Relaxed point defects in Li2CdGeO4 (Pmn21)

Each is one defect in a periodic cell, named by the atoms that it adds and removes. Nearby atoms may have rearranged, and its site needn't be the most stable one. Unless it was free, the lattice is the bulk crystal's, which may come from another functional.

One O vacancy (Cd8Ge8Li16O31, charge +2), loosely relaxed in r2SCAN:
63
Lattice="6.6562 5.4366 -5.1294 6.6562 -5.4366 -5.1294 -6.6562 5.4366 -5.1294" pbc="T T T"
O 6.629 4.349 -13.584
Li 4.959 3.678 -12.834
Li 8.347 3.74 -12.85
Ge 3.329 6.512 -12.82
O 9.987 1.262 -11.05
O 3.33 6.689 -11.045
O 8.111 3.617 -10.905
O 1.418 3.708 -10.944
O 5.241 3.706 -10.943
O 1.28 8.929 -10.934
O 3.329 1.064 -10.753
O 6.684 0.692 -10.682
Li 1.441 1.903 -10.409
Li 5.217 1.902 -10.408
Li 8.224 1.744 -10.34
Cd 3.329 4.521 -10.286
Li 1.546 7.15 -10.285
Ge 6.691 4.453 -10.25
Ge 3.327 0.975 -8.822
O 6.681 -1.086 -8.455
O 1.879 1.888 -8.479
O 4.777 1.889 -8.479
O 0.038 4.336 -8.481
O 6.616 4.335 -8.48
O 3.328 -0.717 -8.388
O -1.925 1.912 -8.411
O 8.581 1.912 -8.41
O 1.913 7.353 -8.395
O -1.938 7.195 -8.172
O 9.984 -0.662 -8.062
O 3.328 4.794 -8.069
Li 8.353 -1.76 -7.707
Li 4.964 -1.696 -7.721
Cd 0.006 1.027 -7.74
Cd 6.651 1.027 -7.738
Li -1.521 3.655 -7.65
Li 1.727 3.654 -7.703
Li 4.929 3.655 -7.703
Cd 0.069 6.429 -7.744
Ge 3.328 6.541 -7.704
Li 8.177 3.655 -7.65
Ge -3.328 6.362 -7.463
O 5.202 -1.817 -5.777
O -1.276 3.492 -5.805
O 1.508 3.581 -5.728
O 5.152 3.582 -5.729
O 6.632 -4.744 -5.553
O 0.094 0.754 -5.527
O 6.565 0.755 -5.526
Cd -3.327 3.775 -5.3
Li 5.091 -3.691 -5.212
Li -1.543 1.714 -5.155
Cd 3.329 4.603 -5.159
Ge 6.623 -0.983 -5.121
Ge 0.056 4.403 -5.097
Ge 6.604 4.404 -5.097
Li 1.512 1.866 -4.952
Li 5.146 1.869 -4.951
Cd 3.329 -1.768 -4.706
O -1.913 1.917 -3.266
O 1.938 1.757 -3.044
O 3.328 -0.819 -2.672
Cd -0.068 0.993 -2.615

One Cd vacancy (Cd7Ge8Li16O32, charge -1, atomic moments summing to 0.8 μB), loosely relaxed in r2SCAN:
63
Lattice="6.6562 5.4366 -5.1294 6.6562 -5.4366 -5.1294 -6.6562 5.4366 -5.1294" pbc="T T T"
O 6.645 4.336 -13.602
Li 4.953 3.65 -12.9
Li 8.303 3.643 -12.849
Ge 3.328 6.484 -12.804
O 9.985 1.237 -11.108
O 3.329 1.065 -11.025
O 3.328 6.725 -11.029
O 1.411 3.574 -10.917
O 5.245 3.573 -10.919
O 8.059 3.575 -10.921
O 1.4 9.061 -10.922
O 6.65 0.738 -10.649
Cd 3.329 4.517 -10.458
Li 8.333 1.724 -10.301
Li 1.676 1.78 -10.271
Li 4.982 1.779 -10.271
Li 1.62 7.256 -10.287
Ge 0.006 4.411 -10.244
Ge 6.649 4.409 -10.243
O 6.665 -1.103 -8.474
O 0.01 4.318 -8.469
O 6.641 4.317 -8.468
O -1.906 1.839 -8.371
O 8.56 1.837 -8.372
O 1.894 7.291 -8.388
O 1.918 1.821 -8.336
O 4.735 1.822 -8.336
O -1.908 7.239 -8.331
O 3.326 4.763 -8.246
O 3.327 -0.757 -8.089
Li 8.356 -1.788 -7.769
O 9.983 -0.718 -7.766
Li 5.007 -1.794 -7.72
Cd 0.003 1.016 -7.729
Ge 3.327 0.981 -7.662
Cd 6.65 1.015 -7.73
Li -1.651 3.648 -7.714
Li 8.303 3.647 -7.713
Li 1.751 3.679 -7.701
Li 4.901 3.679 -7.696
Ge -3.33 6.415 -7.672
Cd 0.013 6.439 -7.728
Ge 3.327 6.465 -7.721
O 3.329 1.013 -5.891
O 5.253 -1.862 -5.793
O -1.4 3.623 -5.794
O 1.396 3.565 -5.833
O 5.258 3.57 -5.829
O 6.665 -4.697 -5.518
O 0.003 0.715 -5.522
O 6.653 0.717 -5.523
Li 4.98 -3.712 -5.171
Cd 3.328 -1.106 -5.169
Li -1.622 1.819 -5.158
Cd -3.328 4.373 -5.161
Li 1.747 1.84 -5.133
Li 4.907 1.847 -5.135
Ge 0.043 4.431 -5.123
Ge 6.611 4.433 -5.122
O -1.897 1.855 -3.259
O 1.902 1.8 -3.199
O 3.326 -0.762 -2.958
Cd -0.018 1.002 -2.597

One Ge vacancy (Cd8Ge7Li16O32, charge -4), loosely relaxed in r2SCAN:
63
Lattice="6.6562 5.4366 -5.1294 6.6562 -5.4366 -5.1294 -6.6562 5.4366 -5.1294" pbc="T T T"
O 6.654 4.452 -13.585
Li 5.047 3.696 -12.765
Li 8.262 3.697 -12.764
O 1.546 3.451 -11.303
O 3.365 1.15 -11.052
O 9.948 1.15 -11.053
O 3.279 6.524 -11.061
O 6.657 0.683 -10.86
O 1.412 9.16 -10.944
O 5.241 3.699 -10.815
O 8.073 3.7 -10.814
Li 5.149 1.774 -10.252
Li 8.163 1.774 -10.251
Li 1.684 1.903 -10.311
Cd 3.168 4.363 -10.337
Li 1.642 7.329 -10.311
Ge 6.656 4.57 -10.183
Ge 0 9.945 -10.231
O 6.654 -1.297 -8.739
O 4.822 1.846 -8.361
O 8.488 1.846 -8.36
O -1.991 1.886 -8.391
O 1.987 1.885 -8.392
O 6.655 4.611 -8.415
O -1.913 7.372 -8.325
O 1.911 7.373 -8.325
Li 4.855 -1.827 -8.062
Li 8.454 -1.826 -8.063
O 3.234 -0.682 -8.127
O 10.075 -0.682 -8.129
O 3.269 4.722 -8.103
Cd -0.001 6.128 -8.146
Cd -0.002 1.271 -7.814
Li 5.106 3.631 -7.758
Li 8.204 3.633 -7.757
Ge 3.418 1.054 -7.714
Ge 9.892 1.052 -7.714
Ge -3.288 6.469 -7.698
Ge 3.284 6.468 -7.698
Li -1.778 3.604 -7.582
Li 1.776 3.603 -7.584
O -0.001 4.062 -7.524
Cd 6.659 -0.458 -6.616
O 5.107 -1.986 -6.173
O 3.378 1.087 -5.932
O 5.245 3.722 -5.816
O 0 0.821 -5.634
O -1.605 3.491 -5.647
O 1.604 3.491 -5.649
Ge -0.001 4.336 -5.495
O 6.657 -4.614 -5.447
Li 4.972 -3.535 -5.181
Cd 3.486 -1.073 -5.206
O 6.657 1.056 -5.182
Li -1.714 1.708 -5.187
Li 1.713 1.708 -5.188
Li 5.014 1.891 -5.182
Cd -3.369 4.534 -5.173
Cd 3.368 4.533 -5.174
O -1.945 1.722 -3.332
O 1.942 1.721 -3.334
O 3.386 -0.714 -2.974
Cd 0 1.509 -2.438

One Ge vacancy (Cd8Ge7Li16O32, charge -3, atomic moments summing to 0.9 μB), loosely relaxed in r2SCAN:
63
Lattice="6.6562 5.4366 -5.1294 6.6562 -5.4366 -5.1294 -6.6562 5.4366 -5.1294" pbc="T T T"
O 6.654 4.391 -13.587
Li 5.029 3.675 -12.777
Li 8.28 3.675 -12.776
O 1.523 3.538 -11.266
O 3.31 6.523 -11.06
O 3.331 1.176 -11.05
O 9.982 1.175 -11.05
O 6.657 0.739 -10.883
O 1.414 9.127 -10.938
O 5.234 3.675 -10.832
O 8.078 3.676 -10.831
Li 1.643 1.928 -10.31
Cd 3.2 4.379 -10.32
Li 1.708 7.322 -10.303
Li 5.116 1.784 -10.242
Li 8.196 1.784 -10.242
Ge 6.656 4.528 -10.202
Ge 0 9.913 -10.232
O 6.654 -1.186 -8.74
O -1.956 1.879 -8.379
O 1.953 1.88 -8.379
O 6.655 4.534 -8.43
O 4.813 1.807 -8.348
O 8.497 1.807 -8.347
O -1.932 7.354 -8.341
O 1.93 7.354 -8.341
Li 4.883 -1.819 -8.063
Li 8.426 -1.819 -8.065
O 3.229 -0.699 -8.13
O 10.08 -0.699 -8.131
O 3.295 4.723 -8.088
Cd -0.001 6.224 -8.107
Cd -0.001 1.152 -7.806
Li 5.095 3.59 -7.751
Ge 3.389 1.038 -7.714
Ge 9.921 1.037 -7.714
Li 8.216 3.591 -7.75
Ge -3.31 6.469 -7.693
Ge 3.308 6.469 -7.693
Li -1.767 3.614 -7.597
Li 1.765 3.615 -7.597
O -0.002 4.177 -7.542
Cd 6.655 -0.383 -6.694
O 5.131 -1.899 -6.136
O 3.347 1.087 -5.931
O 5.243 3.688 -5.811
O -1.577 3.516 -5.655
O 1.575 3.517 -5.655
O 0.001 0.794 -5.61
O 6.657 -4.644 -5.459
Ge -0.001 4.394 -5.486
Li 5.012 -3.508 -5.18
Cd 3.455 -1.056 -5.191
O 6.657 1.078 -5.188
Li -1.693 1.726 -5.184
Li 1.692 1.727 -5.185
Li 4.948 1.885 -5.174
Cd -3.367 4.544 -5.182
Cd 3.367 4.543 -5.183
O -1.923 1.749 -3.312
O 1.921 1.749 -3.313
O 3.36 -0.714 -2.959
Cd -0.001 1.276 -2.495

One interstitial O atom (Cd8Ge8Li16O33, charge -2), loosely relaxed in r2SCAN:
65
Lattice="6.6562 5.4366 -5.1294 6.6562 -5.4366 -5.1294 -6.6562 5.4366 -5.1294" pbc="T T T"
O 6.682 4.457 -13.533
Li 5.021 3.653 -12.853
Li 8.322 3.789 -12.741
O 1.351 3.397 -11.141
O 3.373 6.526 -11.121
O 3.344 1.049 -11.046
O 9.981 1.235 -10.993
O 5.244 3.667 -10.887
O 1.414 8.972 -10.874
O 6.648 0.716 -10.781
O 8.11 3.717 -10.838
Li 5.034 1.801 -10.354
Li 1.677 1.745 -10.335
Li 8.286 1.852 -10.328
Cd 3.279 4.35 -10.274
Ge 0.136 4.378 -10.201
Ge 6.663 4.529 -10.231
Li 1.696 7.01 -10.153
Ge 0.027 9.845 -10.178
O 1.584 5.232 -9.335
O 6.66 -1.142 -8.592
O -0.318 3.965 -8.476
O 6.683 4.449 -8.456
O -1.998 1.776 -8.436
O 8.488 1.786 -8.372
O 1.969 1.92 -8.431
O 4.791 1.895 -8.399
O -1.849 7.22 -8.293
O 9.958 -0.785 -8.202
O 1.978 7.507 -8.2
O 3.37 -0.647 -8.074
Li 1.683 3.814 -7.895
Cd 0.11 6.233 -7.917
Li 8.331 -1.822 -7.836
Cd -0.007 1.272 -7.789
O 3.59 4.752 -7.787
Li 5.026 -1.766 -7.728
Cd 6.624 0.905 -7.713
Ge 9.929 0.942 -7.746
Ge 3.362 1.102 -7.706
Li -1.892 3.546 -7.713
Li 8.285 3.627 -7.725
Li 5.124 3.673 -7.65
Ge -3.31 6.412 -7.695
Ge 3.344 6.516 -7.65
O 5.321 -1.891 -5.863
O 3.286 1.175 -5.936
O 1.395 3.604 -5.901
O -1.478 3.582 -5.818
O 5.277 3.559 -5.691
O 6.319 0.635 -5.62
O -0.009 0.812 -5.577
O 6.679 -4.74 -5.513
Cd 3.333 4.491 -5.336
Li 5.017 -3.614 -5.165
Cd 3.49 -0.998 -5.23
Li -1.689 1.771 -5.183
Li 1.651 1.818 -5.193
Ge -0.026 4.417 -5.231
Li 4.935 1.783 -5.112
Cd -3.361 4.372 -5.109
O 1.956 1.802 -3.293
O -1.899 1.879 -3.267
O 3.255 -0.752 -2.996
Cd 0.01 1.15 -2.546

One interstitial Cd atom (Cd9Ge8Li16O32, charge +2), loosely relaxed in r2SCAN:
65
Lattice="6.6562 5.4366 -5.1294 6.6562 -5.4366 -5.1294 -6.6562 5.4366 -5.1294" pbc="T T T"
O 6.611 4.369 -13.561
Li 8.267 3.621 -12.849
Li 4.953 3.677 -12.831
O 3.33 7.042 -11.199
O 9.984 1.099 -11.089
O 3.324 0.986 -11.007
O 7.98 3.555 -10.96
Li 5.216 1.647 -10.921
O 1.358 9.092 -10.906
O 6.764 0.683 -10.756
Li 1.449 1.629 -10.799
O 1.592 3.585 -10.831
O 5.068 3.602 -10.838
Cd 3.312 5.068 -10.55
Li 8.279 1.759 -10.395
Li 1.591 7.339 -10.312
Ge 0.066 4.347 -10.238
Ge 6.592 4.361 -10.235
Ge -0.064 9.858 -10.205
Cd 3.367 2.649 -9.525
O -1.872 1.948 -8.509
O 8.527 1.948 -8.509
O 0.058 4.204 -8.47
O 6.592 4.22 -8.467
O 6.706 -1.072 -8.443
O 1.936 7.276 -8.427
O 3.329 4.701 -8.231
O -1.873 7.228 -8.176
O 1.966 1.721 -8.077
O 3.33 -0.877 -7.984
O 9.98 -0.55 -7.964
O 4.7 1.728 -8.032
Cd 0.099 6.324 -7.874
Ge 9.983 1.247 -7.825
Li 5.05 -1.817 -7.725
Li 8.357 -1.769 -7.696
Cd -0.062 1.034 -7.712
Cd 6.723 1.023 -7.714
Li -1.621 3.677 -7.679
Li 8.27 3.677 -7.679
Ge 3.332 6.444 -7.729
Li 1.643 3.61 -7.564
Li 5.02 3.619 -7.543
Ge 3.326 0.775 -7.365
O 5.332 -1.886 -5.837
O -1.362 3.652 -5.778
O 1.486 3.539 -5.677
O 5.166 3.538 -5.656
O 6.546 -4.755 -5.613
O 3.323 0.855 -5.613
O -0.081 0.672 -5.491
O 6.746 0.662 -5.485
Li 5.029 -3.679 -5.264
Li -1.588 1.899 -5.178
Cd 3.328 -1.36 -5.079
Li 1.657 1.711 -5.054
Cd -3.328 4.264 -5.085
Ge 0.062 4.423 -5.088
Cd 3.322 4.486 -5.061
Li 4.996 1.707 -5.046
O -1.923 1.835 -3.292
O 1.885 1.801 -3.076
O 3.324 -0.816 -2.918
Cd -0.076 0.905 -2.723
Ge 3.324 0.912 -2.561

One interstitial Cd atom (Cd9Ge8Li16O32, charge +1, atomic moments summing to 0.6 μB), loosely relaxed in r2SCAN:
65
Lattice="6.6562 5.4366 -5.1294 6.6562 -5.4366 -5.1294 -6.6562 5.4366 -5.1294" pbc="T T T"
O 6.619 4.373 -13.566
Li 4.951 3.684 -12.858
Li 8.266 3.633 -12.838
O 3.328 7.015 -11.2
O 9.982 1.168 -11.072
O 3.329 0.972 -11.012
Li 5.22 1.667 -11.01
O 7.993 3.56 -10.959
O 1.548 3.567 -10.874
O 5.113 3.591 -10.885
O 1.358 9.081 -10.912
O 6.755 0.681 -10.779
Li 1.452 1.641 -10.834
Cd 3.306 5.023 -10.523
Li 8.262 1.766 -10.384
Li 1.6 7.326 -10.311
Ge 0.058 4.338 -10.241
Ge 6.6 4.36 -10.237
Ge -0.057 9.858 -10.209
Cd 3.396 2.647 -9.523
O 6.699 -1.071 -8.455
O -1.874 1.942 -8.504
O 8.523 1.941 -8.503
O 0.052 4.187 -8.47
O 6.594 4.215 -8.466
O 1.942 7.311 -8.429
O -1.869 7.221 -8.171
O 1.97 1.723 -8.059
O 3.329 4.715 -8.12
O 3.33 -0.868 -7.975
O 9.978 -0.565 -8.017
O 4.704 1.73 -7.986
Cd 0.119 6.316 -7.908
Ge 9.982 1.223 -7.827
Li 5.048 -1.803 -7.718
Li 8.356 -1.767 -7.718
Cd -0.059 1.038 -7.694
Cd 6.723 1.017 -7.691
Li -1.625 3.666 -7.678
Li 8.268 3.668 -7.679
Ge 3.334 6.475 -7.715
Li 1.646 3.609 -7.564
Li 5.023 3.624 -7.528
Ge 3.323 0.778 -7.335
O 5.315 -1.883 -5.839
O -1.366 3.64 -5.786
O 1.477 3.535 -5.681
O 6.55 -4.758 -5.626
O 3.319 0.848 -5.582
O 5.17 3.535 -5.648
O -0.064 0.682 -5.462
O 6.729 0.666 -5.451
Li 5.039 -3.673 -5.253
Li -1.598 1.884 -5.177
Cd 3.328 -1.383 -5.067
Cd -3.329 4.258 -5.075
Ge 0.054 4.424 -5.099
Cd 3.318 4.519 -5.124
Li 1.659 1.719 -5.043
Li 4.989 1.711 -5.034
O -1.925 1.867 -3.292
O 1.886 1.797 -3.079
O 3.322 -0.827 -2.914
Cd -0.086 0.909 -2.744
Ge 3.323 0.903 -2.565

One interstitial Ge atom (Cd8Ge9Li16O32, charge +4), loosely relaxed in r2SCAN:
65
Lattice="6.6562 5.4366 -5.1294 6.6562 -5.4366 -5.1294 -6.6562 5.4366 -5.1294" pbc="T T T"
O 6.652 4.422 -13.603
Li 8.296 3.729 -12.909
Li 4.988 3.718 -12.84
O 9.913 0.976 -11.019
O 3.376 1.166 -11.032
O 5.348 3.4 -10.986
O 8.11 3.518 -10.975
O 3.16 6.613 -10.972
O 1.413 9.44 -11.034
O 1.591 4.105 -10.671
O 6.782 0.584 -10.546
Li 1.575 1.468 -10.31
Li 5.216 1.545 -10.34
Ge 6.675 4.369 -10.33
Li 8.331 1.774 -10.192
Cd 3.512 3.194 -9.913
Ge 2.023 5.805 -9.871
O 6.667 4.334 -8.554
O 6.686 -1.289 -8.453
O 1.974 1.887 -8.451
O 2.994 4.917 -8.534
O 1.866 7.148 -8.532
O 4.735 1.838 -8.385
O -0.071 4.425 -8.405
O -1.896 7.342 -8.376
O -1.982 1.871 -8.289
O 3.33 -0.729 -8.079
O 9.941 -0.72 -8.056
O 8.467 1.89 -8.129
Cd 6.594 0.799 -7.97
Li 4.969 -1.813 -7.751
Li 8.364 3.879 -7.844
Ge 3.316 0.996 -7.659
Ge 9.945 0.992 -7.688
Cd -0.006 1.097 -7.727
Li 1.55 3.635 -7.693
Li -1.739 3.675 -7.654
Ge -3.302 6.503 -7.702
Li 8.367 -1.771 -7.639
Li 5.312 3.503 -7.632
Ge 3.337 6.497 -7.619
Cd -0.085 6.586 -7.532
Li 8.033 2.271 -6.227
O 3.382 1.147 -5.904
O 5.205 -1.813 -5.826
O -1.423 3.523 -5.769
O 1.444 3.463 -5.835
O 5.261 3.634 -5.794
O -0.003 0.678 -5.572
O 6.499 -4.56 -5.519
O 6.919 0.767 -5.421
Cd 3.255 -0.954 -5.172
Cd -3.278 4.423 -5.153
Li 4.883 -3.643 -5.11
Li -1.646 1.708 -5.135
Li 1.66 1.708 -5.114
Li 5.016 1.864 -5.119
Ge 0.044 4.248 -5.111
Cd 3.306 4.248 -5.082
Ge 6.598 4.579 -5.102
Ge 6.506 -1.026 -5.022
O -1.936 1.824 -3.205
O 1.909 1.886 -3.165
O 3.379 -0.663 -2.984
Cd 0.01 0.982 -2.639

One interstitial Ge atom (Cd8Ge9Li16O32, charge +2), loosely relaxed in r2SCAN:
65
Lattice="6.6562 5.4366 -5.1294 6.6562 -5.4366 -5.1294 -6.6562 5.4366 -5.1294" pbc="T T T"
O 6.646 4.417 -13.596
Li 4.955 3.743 -12.912
Li 8.237 3.618 -12.832
Li 1.37 1.802 -11.053
Li 5.308 1.828 -11.139
O 3.328 6.78 -11.128
O 9.983 1.264 -11.034
O 1.457 3.68 -10.992
O 5.204 3.694 -10.995
O 3.335 0.987 -10.861
O 8.05 3.573 -10.944
O 1.375 9.061 -10.913
O 6.748 0.696 -10.795
Li 8.258 1.776 -10.331
Ge 6.65 4.401 -10.275
Cd 3.323 4.797 -10.344
Li 1.607 7.273 -10.33
Ge 3.361 2.337 -9.464
O 6.668 -1.028 -8.476
O 0.059 4.168 -8.506
O 6.592 4.196 -8.502
O -1.895 1.916 -8.432
O 8.544 1.916 -8.429
O 1.928 7.327 -8.437
O 2.056 1.675 -8.185
O 4.615 1.669 -8.158
O 9.981 -0.627 -8.119
O -1.859 7.213 -8.064
O 3.325 -0.926 -7.953
O 3.324 4.797 -7.998
Cd 0.149 6.272 -7.914
Li 8.355 -1.707 -7.777
Ge 9.982 1.121 -7.771
Li 5.071 -1.817 -7.71
Cd 6.705 1.042 -7.697
Cd -0.042 1.061 -7.705
Li -1.617 3.651 -7.67
Li 8.264 3.656 -7.672
Ge 3.329 6.558 -7.674
Li 1.685 3.652 -7.6
Li 4.979 3.668 -7.585
Ge -3.326 6.347 -7.598
Ge 3.323 0.692 -7.303
O 5.261 -1.868 -5.822
O -1.379 3.621 -5.785
O 6.561 -4.741 -5.653
O 1.464 3.541 -5.702
O 5.19 3.542 -5.688
O 3.326 0.875 -5.577
O 0.032 0.73 -5.47
O 6.63 0.718 -5.459
Li 5.046 -3.662 -5.202
Li -1.604 1.833 -5.201
Cd 3.323 4.569 -5.217
Ge 6.664 -1.051 -5.148
Ge 0.038 4.436 -5.12
Ge 6.617 4.436 -5.109
Cd 3.328 -1.401 -4.976
Li 1.674 1.764 -4.975
Li 4.983 1.76 -4.975
Cd -3.328 4.174 -5.045
O -1.925 1.887 -3.307
O 1.874 1.782 -2.948
O 3.328 -0.807 -2.824
Cd -0.13 0.864 -2.767

One interstitial Ge atom (Cd8Ge9Li16O32, charge +3, atomic moments summing to 0.9 μB), loosely relaxed in r2SCAN:
65
Lattice="6.6562 5.4366 -5.1294 6.6562 -5.4366 -5.1294 -6.6562 5.4366 -5.1294" pbc="T T T"
O 6.622 4.414 -13.566
Li 8.242 3.622 -12.838
Li 4.943 3.734 -12.843
O 9.986 1.166 -11.054
Li 1.357 1.721 -11.055
Li 5.32 1.723 -11.103
O 3.328 6.884 -11.146
O 3.336 1.077 -10.86
O 8.007 3.548 -10.948
O 1.372 9.084 -10.893
O 6.783 0.674 -10.775
O 1.553 3.571 -10.841
O 5.086 3.559 -10.813
Cd 3.308 4.932 -10.379
Li 8.286 1.755 -10.347
Li 1.593 7.297 -10.333
Ge 0.034 4.346 -10.248
Ge 6.614 4.348 -10.237
Ge 3.359 2.399 -9.553
O -1.889 1.944 -8.453
O 8.547 1.946 -8.454
O 0.054 4.179 -8.48
O 6.601 4.194 -8.47
O 6.688 -1.03 -8.447
O 1.94 7.306 -8.439
O 2.074 1.771 -8.289
O 4.604 1.766 -8.274
O 3.329 4.739 -8.095
O -1.843 7.232 -8.063
O 3.326 -0.87 -7.978
O 9.983 -0.601 -8.028
Cd 0.159 6.275 -7.892
Ge 9.985 1.174 -7.785
Li 5.066 -1.815 -7.713
Li 8.365 -1.709 -7.719
Cd -0.035 1.08 -7.743
Cd 6.705 1.065 -7.738
Li -1.625 3.672 -7.66
Li 8.278 3.674 -7.656
Ge 3.331 6.505 -7.69
Li 1.681 3.667 -7.586
Li 4.983 3.675 -7.572
Ge -3.324 6.386 -7.63
Ge 3.329 0.767 -7.385
O 5.291 -1.884 -5.823
O -1.373 3.64 -5.77
O 3.33 0.918 -5.654
O 1.469 3.511 -5.69
O 5.187 3.518 -5.679
O 6.536 -4.755 -5.634
O -0.037 0.659 -5.512
O 6.689 0.662 -5.505
Li 5.025 -3.678 -5.217
Li -1.594 1.854 -5.203
Cd -3.326 4.162 -5.054
Ge 0.058 4.42 -5.095
Ge 6.6 4.427 -5.085
Cd 3.325 4.509 -5.132
Cd 3.322 -1.359 -5.024
Li 1.64 1.726 -4.998
Li 5.018 1.731 -4.995
O -1.934 1.868 -3.308
O 1.856 1.796 -2.944
O 3.329 -0.768 -2.837
Cd -0.145 0.857 -2.747

O in place of one Li atom (Cd8Ge8Li15O33, charge +1), loosely relaxed in r2SCAN:
64
Lattice="6.6562 5.4366 -5.1294 6.6562 -5.4366 -5.1294 -6.6562 5.4366 -5.1294" pbc="T T T"
O 6.64 4.355 -13.668
Li 4.997 3.681 -12.855
Li 8.295 3.664 -12.902
Ge 3.328 6.491 -12.791
O 3.249 1.127 -11.138
O 9.996 1.184 -11.046
O 5.196 3.469 -10.957
O 8.027 3.561 -10.981
O 3.287 6.581 -11.023
O 1.429 9.012 -10.985
O 1.445 3.619 -10.873
O 6.747 0.625 -10.705
Li 4.964 1.724 -10.335
Li 1.626 1.797 -10.276
Li 8.313 1.779 -10.288
Ge 6.592 4.334 -10.289
Cd 3.374 4.457 -10.305
Li 1.659 7.234 -10.268
Ge 0.01 4.431 -10.216
O 4.737 1.811 -8.458
O 6.639 4.244 -8.507
O 8.561 1.838 -8.373
O 0.025 4.322 -8.432
O -1.925 7.333 -8.417
O 1.889 7.295 -8.362
O 6.576 -1.03 -8.343
O -1.895 1.837 -8.35
O 1.911 1.813 -8.321
O 3.3 -0.771 -8.202
O 3.316 4.736 -8.062
O 9.988 -0.696 -8.049
Li 1.725 3.628 -7.82
Li 4.944 3.617 -7.761
Li -1.647 3.65 -7.755
Li 8.314 3.65 -7.771
Cd -0.01 6.463 -7.784
Li 4.937 -1.78 -7.652
Ge 3.357 0.954 -7.733
Ge 3.309 6.488 -7.692
Li 8.289 -1.575 -7.615
Cd 0.017 0.992 -7.649
Cd 6.63 1.155 -7.635
O 3.569 0.947 -5.997
O 5.276 3.584 -5.856
O -1.374 3.567 -5.796
O 5.259 -1.842 -5.749
O 6.672 -4.715 -5.64
O -0.265 0.613 -5.52
O 6.693 0.74 -5.461
O 1.57 3.55 -5.304
Li 5.053 -3.623 -5.153
Cd 3.285 -1.079 -5.246
Li 5.026 1.79 -5.19
Cd -3.345 4.409 -5.245
Ge 6.69 4.43 -5.182
Li -1.72 1.769 -5.149
Cd 3.564 4.614 -5.097
Ge -0.102 4.427 -4.957
O 1.863 2.213 -4.807
O -1.936 1.881 -3.237
O 1.843 2.058 -3.243
O 3.265 -0.668 -3.042
Cd -0.087 0.911 -2.723
Ge 3.357 1.045 -2.632

O in place of one Li atom (Cd8Ge8Li15O33, charge +3), loosely relaxed in r2SCAN:
64
Lattice="6.6562 5.4366 -5.1294 6.6562 -5.4366 -5.1294 -6.6562 5.4366 -5.1294" pbc="T T T"
O 6.63 4.295 -13.624
Li 4.953 3.635 -12.832
Li 8.284 3.667 -12.825
O 9.992 1.2 -11.071
O 3.306 6.595 -11.054
O 3.394 0.965 -10.937
O 5.225 3.515 -10.906
O 1.442 3.632 -10.872
O 8.058 3.57 -10.924
O 1.428 9.009 -10.935
O 6.81 0.555 -10.71
Li 1.657 1.783 -10.38
Li 5.052 1.72 -10.258
Li 8.291 1.733 -10.298
Ge 6.636 4.38 -10.259
Cd 3.366 4.484 -10.313
Li 1.631 7.21 -10.293
Ge 0.023 9.832 -10.27
Ge 0.002 4.441 -10.218
O 6.649 4.383 -8.493
O 6.708 -1.182 -8.446
O -1.978 1.904 -8.433
O 1.821 1.889 -8.437
O 8.523 1.857 -8.386
O 0.006 4.356 -8.446
O 1.911 7.33 -8.386
O 4.748 1.841 -8.274
O -1.941 7.243 -8.333
O 9.983 -0.682 -8.082
O 3.324 4.751 -8.087
O 3.298 -0.68 -7.99
Cd -0.101 0.994 -7.863
Ge 3.242 1.062 -7.89
Li 1.704 3.704 -7.886
Cd 0.022 6.489 -7.77
Li 4.997 -1.771 -7.672
Li 8.388 -1.737 -7.653
Cd 6.676 0.98 -7.691
Ge 9.955 1.07 -7.695
Li -1.631 3.648 -7.707
Li 4.991 3.694 -7.722
Li 8.272 3.656 -7.707
Ge 3.318 6.497 -7.721
Ge -3.28 6.362 -7.589
O 3.004 1.555 -5.883
O 5.258 -1.82 -5.791
O 1.615 3.425 -5.78
O -1.35 3.492 -5.8
O 5.246 3.589 -5.808
O -0.192 0.632 -5.701
O 6.653 -4.724 -5.515
O 6.618 0.741 -5.503
O 1.856 1.998 -5.363
Li 5.046 -3.641 -5.199
Li -1.688 1.731 -5.161
Li 5.089 1.853 -5.074
Cd -3.306 4.227 -5.131
Ge -0.012 4.323 -5.06
Cd 3.496 4.621 -5.126
Cd 3.322 -1.419 -5.011
O -1.915 1.885 -3.253
O 3.328 -0.781 -2.926
O 1.918 1.846 -2.928
Cd -0.042 1.039 -2.605

O in place of one Li atom (Cd8Ge8Li15O33, charge -1), loosely relaxed in r2SCAN:
64
Lattice="6.6562 5.4366 -5.1294 6.6562 -5.4366 -5.1294 -6.6562 5.4366 -5.1294" pbc="T T T"
O 6.667 4.371 -13.608
Li 8.316 3.621 -12.854
Li 5.025 3.62 -12.842
Ge 3.358 6.455 -12.811
O 3.333 1.05 -11.023
O 10.037 1.029 -10.981
O 3.299 6.594 -11.039
O 5.176 3.53 -10.937
O 1.421 3.599 -10.908
O 8.043 3.559 -10.938
O 1.424 8.987 -10.904
O 6.461 0.91 -10.556
Li 1.644 1.747 -10.357
Li 8.322 1.741 -10.294
Cd 3.323 4.472 -10.338
Ge 0.022 9.872 -10.257
Li 4.855 1.831 -10.236
Ge 6.598 4.318 -10.238
Li 1.659 7.203 -10.221
O 6.658 4.194 -8.463
O -0.018 4.279 -8.486
O 6.654 -1.053 -8.446
O 1.924 1.715 -8.444
O 8.597 1.827 -8.376
O -1.845 1.8 -8.322
O 4.724 1.83 -8.342
O -1.88 7.238 -8.338
O 1.907 7.215 -8.282
O 3.336 -0.785 -8.094
O 3.384 4.692 -8.136
O 9.996 -0.735 -8.028
Li 1.747 3.566 -7.79
Li 4.979 -1.808 -7.68
Li 8.314 -1.79 -7.704
Ge 3.333 0.962 -7.661
Cd 6.654 1.128 -7.682
Li -1.667 3.628 -7.719
Li 4.969 3.621 -7.691
Li 8.346 3.629 -7.702
Ge -3.323 6.438 -7.673
Cd 0.005 6.362 -7.672
Ge 3.348 6.399 -7.624
Cd 0.087 1.043 -7.544
O 1.301 4.425 -6.063
O 3.5 0.982 -5.917
O 1.862 2.997 -5.922
O 5.223 -1.866 -5.777
O 5.302 3.534 -5.788
O -1.425 3.607 -5.76
O 6.667 -4.74 -5.645
O 6.692 0.709 -5.506
O -0.224 0.612 -5.438
Li 5.05 -3.693 -5.152
Cd 3.285 -1.031 -5.152
Cd -3.368 4.412 -5.151
Ge 6.642 -1.036 -5.124
Li 5.032 1.738 -5.129
Li -1.702 1.788 -5.107
Cd 3.416 4.285 -5.057
Ge -0.163 4.61 -5.051
O -1.925 1.836 -3.185
O 1.926 1.876 -3.094
O 3.331 -0.751 -2.944
Cd 0.034 0.96 -2.796
